Computed properties of NaLi2Rh3Se6 (R-3)

This crystal was built from LiRhS2 (P-3m1; itself a constructed crystal) by replacing 33.3% of the Li by Na in an ordered pattern, then replacing S by Se.

Structure relaxed by HSE06 in our DFT code. Also run on that structure: TPSS (VASP). Relaxed separately: r2SCAN (our DFT code) and the machine-learned potential MACE-MPA-0+D3(BJ).

Computing times, on virtual CPUs of a shared AMD EPYC server
Method | k-points | One run
HSE06 (our DFT code) | 5×5×5 | 55 s on 6 CPUs
r2SCAN (our DFT code) | 5×5×5 | 53 s on 1 CPU
TPSS (VASP) | 5×5×5 | not given
SCAN0 (VASP) | 3×3×3 | not given
MACE-MPA-0+D3(BJ) | n/a | under 1 s on 1 CPU
One run is the wall time to compute the 12-atom cell from scratch, at fixed geometry with those k-points, plus any analysis of its bands, orbitals and charges, which differs between methods.

Property | HSE06 | r2SCAN | MACE-MPA-0+D3(BJ) | TPSS
Band gap (eV) | 1.52 | 0.88 | n/a | 0.70
Formation energy (eV/atom) | −0.929 | −0.850 | −0.732 | n/a
Volume per atom (Å³) | 18.84 | 18.98 | 18.47 | n/a
Bulk modulus (GPa) | n/a | n/a | 57 | n/a
Harmonic-mean electron mass (m_e) | 0.311 | 0.316 | n/a | 0.287
Harmonic-mean hole mass (m_e) | n/a | 1.44 | n/a | 1.51

In HSE06 the gap is indirect. SCAN0 typically makes a semiconductor's gap 0.7 eV too wide. The hybrid SCAN0 in the program VASP disagrees on the band gap, giving 2.34 eV.

At 0 K, PBEsol in our DFT code finds no imaginary vibration at the zone centre.

The crystal is trigonal (R-3). Its primitive cell in POSCAR format:
NaLi2Rh3Se6
1.0
0 5.6095 -3.2387
0 0 -6.4773
-6.2233 -1.8698 3.2387
Na Li Se Rh
1 2 6 3
Direct
0 0 0
0.3338 0.3338 0.0015
0.6662 0.6662 0.9985
0.4402 0.7606 0.2972
0.7606 0.0964 0.2972
0.0964 0.4402 0.2972
0.2394 0.9036 0.7028
0.5598 0.2394 0.7028
0.9036 0.5598 0.7028
0.1651 0.1651 0.4954
0.5 0.5 0.5
0.8349 0.8349 0.5046